Relaxed structures: Pnma SrCaSi(001) on P-3m1 SnS2(0001)

2 cells of SrCaSi(001) on 7 of SnS2(0001), with [110] along [5-4-10]; the film is strained by +4.1% and −1.3% in the plane and −0.6% along its normal. The learned potential PET-MAD placed the film on the substrate, for up to three pairs of terminations. DFT then relaxed up to 6 Å on each side of the interface, with the rest of the substrate held and the rest of the film rigid, and the same atoms of each slab alone.

The interface (20 Ca, 56 S, 20 Si, 28 Sn and 20 Sr atoms), relaxed in r2SCAN+rVV10:
144
Lattice="-1.832 9.5192 0 -7.3279 -6.3461 0 0 0 57.6" pbc="T T F"
S -7.326 -2.113 6.74
S -3.662 -2.113 6.74
S -5.494 1.06 6.74
S -1.83 1.06 6.74
S -7.326 4.234 6.74
S -3.662 4.234 6.74
S -1.83 7.407 6.74
Sn -7.326 -6.343 8.204
Sn -5.494 -3.17 8.204
Sn -7.326 0.003 8.204
Sn -3.662 0.003 8.204
Sn -5.494 3.176 8.204
Sn -1.83 3.176 8.204
Sn -3.662 6.349 8.204
S -7.328 -4.228 9.667
S -5.496 -1.055 9.667
S -1.832 -1.055 9.667
S -7.328 2.118 9.667
S -3.664 2.118 9.667
S -5.496 5.292 9.667
S -1.832 5.292 9.667
S -7.328 -2.115 12.664
S -3.664 -2.115 12.664
S -5.496 1.058 12.664
S -1.832 1.058 12.664
S -7.328 4.231 12.664
S -3.664 4.231 12.664
S -1.832 7.404 12.664
Sn -5.496 -3.173 14.128
Sn -7.328 0 14.128
Sn -3.664 0 14.128
Sn 0 0 14.128
Sn -5.496 3.173 14.128
Sn -1.832 3.173 14.128
Sn -3.664 6.346 14.128
S -7.328 -4.231 15.592
S -5.496 -1.058 15.592
S -1.832 -1.058 15.592
S -7.328 2.115 15.592
S -3.664 2.115 15.592
S -5.496 5.289 15.592
S -1.832 5.289 15.592
S -7.328 -2.115 18.593
S -3.664 -2.115 18.593
S -5.496 1.058 18.593
S -1.832 1.058 18.593
S -7.328 4.231 18.593
S -3.664 4.231 18.593
S -1.832 7.404 18.593
Sn -5.496 -3.173 20.056
Sn -7.328 0 20.056
Sn -3.664 0 20.056
Sn 0 0 20.056
Sn -5.496 3.173 20.056
Sn -1.832 3.173 20.056
Sn -3.664 6.346 20.056
S -7.328 -4.231 21.52
S -5.496 -1.058 21.52
S -1.832 -1.058 21.52
S -7.328 2.115 21.52
S -3.664 2.115 21.52
S -5.496 5.289 21.52
S -1.832 5.289 21.52
S -5.627 0.81 24.312
S -1.815 0.873 24.299
S -7.428 4.092 24.369
S -7.432 -2.376 24.592
S -3.559 -2.242 24.594
S -1.915 7.144 24.718
S -3.58 3.983 24.786
Sn -5.664 2.967 25.649
Sn -5.412 -3.307 25.804
Sn -3.661 0.033 25.788
Sn -7.331 -0.268 26.027
Sn -0.127 -0.11 25.975
Sn -1.781 2.771 26.238
Sn -3.709 6.161 26.291
S -5.723 4.917 27.384
S -6.573 1.62 27.519
S -5.862 -1.69 27.647
S -1.767 5.333 27.761
S -2.138 -1.676 28.16
S -6.874 -4.883 29.165
Sr -4.155 0.15 29.198
S -3.905 3.059 29.291
Sr -8.711 1.669 29.46
Ca -7.596 -2.325 29.881
Ca -4.583 5.684 29.979
Si -1.137 1.119 30.587
Si -5.616 2.785 30.623
Ca -7.629 4.479 31.769
Ca -3.029 2.844 31.911
Si -4.816 -2.176 32.074
Si -2.029 5.745 32.102
Sr -1.783 -0.875 32.763
Sr -6.319 0.734 32.754
Sr -7.636 -3.065 33.986
Sr -4.936 4.846 33.963
Si -3.418 1.739 34.68
Si -7.998 3.326 34.68
Ca -4.456 -1.239 35.011
Ca -1.708 6.693 35.011
Ca -1.356 0.289 36.327
Ca -5.936 1.875 36.327
Si -6.972 -1.101 36.658
Si -4.224 6.832 36.658
Sr -5.49 -4.237 37.276
Sr -2.742 3.695 37.276
Sr -4.114 -0.27 38.587
Sr -8.694 1.317 38.587
Si -1.015 1.275 39.204
Si -5.595 2.861 39.204
Ca -7.311 -2.088 39.534
Ca -4.563 5.845 39.534
Ca -3.081 2.728 40.853
Ca -7.661 4.314 40.853
Si -4.794 -2.228 41.183
Si -2.046 5.704 41.183
Sr -1.698 -0.682 41.799
Sr -6.278 0.904 41.799
Sr -7.653 -3.06 43.111
Sr -4.905 4.873 43.111
Si -3.418 1.739 43.728
Si -7.998 3.326 43.728
Ca -4.456 -1.239 44.058
Ca -1.708 6.693 44.058
Ca -1.356 0.289 45.375
Ca -5.936 1.875 45.375
Si -6.972 -1.101 45.706
Si -4.224 6.832 45.706
Sr -5.477 -4.195 46.329
Sr -2.729 3.737 46.329
Sr -4.098 -0.214 47.627
Sr -8.678 1.373 47.627
Si -1.034 1.225 48.386
Si -5.614 2.812 48.386
Ca -7.337 -2.162 48.554
Ca -4.589 5.771 48.554
Si -4.762 -2.131 50.007
Ca -3.009 2.937 49.987
Ca -7.589 4.523 49.987
Si -2.014 5.802 50.007
Sr -1.875 -1.206 50.785
Sr -6.455 0.381 50.785

The strained slab of Pnma SrCaSi(001) alone (20 Ca, 20 Si and 20 Sr atoms), relaxed in r2SCAN+rVV10:
60
Lattice="-1.832 9.5192 0 -7.3279 -6.3461 0 0 0 34.56" pbc="T T F"
Sr -4.063 -0.07 6.678
Sr -8.645 1.518 6.68
Ca -7.517 -2.623 7.5
Si -1.18 0.85 7.471
Si -5.758 2.435 7.47
Ca -4.767 5.309 7.498
Ca -3.189 2.456 8.928
Ca -7.766 4.046 8.927
Si -4.909 -2.509 9.1
Si -2.163 5.425 9.102
Sr -1.849 -1.077 9.842
Sr -6.429 0.508 9.841
Sr -7.793 -3.44 11.157
Sr -5.045 4.494 11.157
Si -3.55 1.406 11.777
Si -8.129 2.993 11.777
Ca -4.587 -1.573 12.108
Ca -1.839 6.36 12.108
Ca -1.487 -0.044 13.425
Ca -6.067 1.542 13.425
Si -7.103 -1.434 13.756
Si -4.355 6.499 13.756
Sr -5.621 -4.571 14.373
Sr -2.873 3.362 14.373
Sr -4.245 -0.603 15.684
Sr -1.497 7.329 15.684
Si -1.146 0.942 16.301
Si -5.726 2.528 16.301
Ca -7.442 -2.421 16.631
Ca -4.694 5.511 16.631
Ca -3.212 2.394 17.95
Ca -7.792 3.981 17.95
Si -4.925 -2.562 18.281
Si -2.177 5.371 18.281
Sr -1.829 -1.016 18.897
Sr -6.409 0.571 18.897
Sr -7.784 -3.393 20.209
Sr -5.036 4.539 20.209
Si -3.55 1.406 20.825
Si -8.129 2.993 20.825
Ca -4.587 -1.573 21.156
Ca -1.839 6.36 21.156
Ca -1.487 -0.044 22.473
Ca -6.067 1.542 22.473
Si -7.103 -1.434 22.804
Si -4.355 6.499 22.804
Sr -5.608 -4.529 23.426
Sr -2.86 3.404 23.426
Sr -4.229 -0.547 24.725
Sr -1.481 7.386 24.725
Si -1.165 0.892 25.484
Si -5.745 2.478 25.484
Ca -7.468 -2.495 25.651
Ca -4.72 5.438 25.651
Si -4.893 -2.464 27.105
Ca -3.14 2.603 27.084
Ca -7.72 4.19 27.084
Si -2.145 5.469 27.105
Sr -2.006 -1.539 27.882
Sr -6.586 0.047 27.882
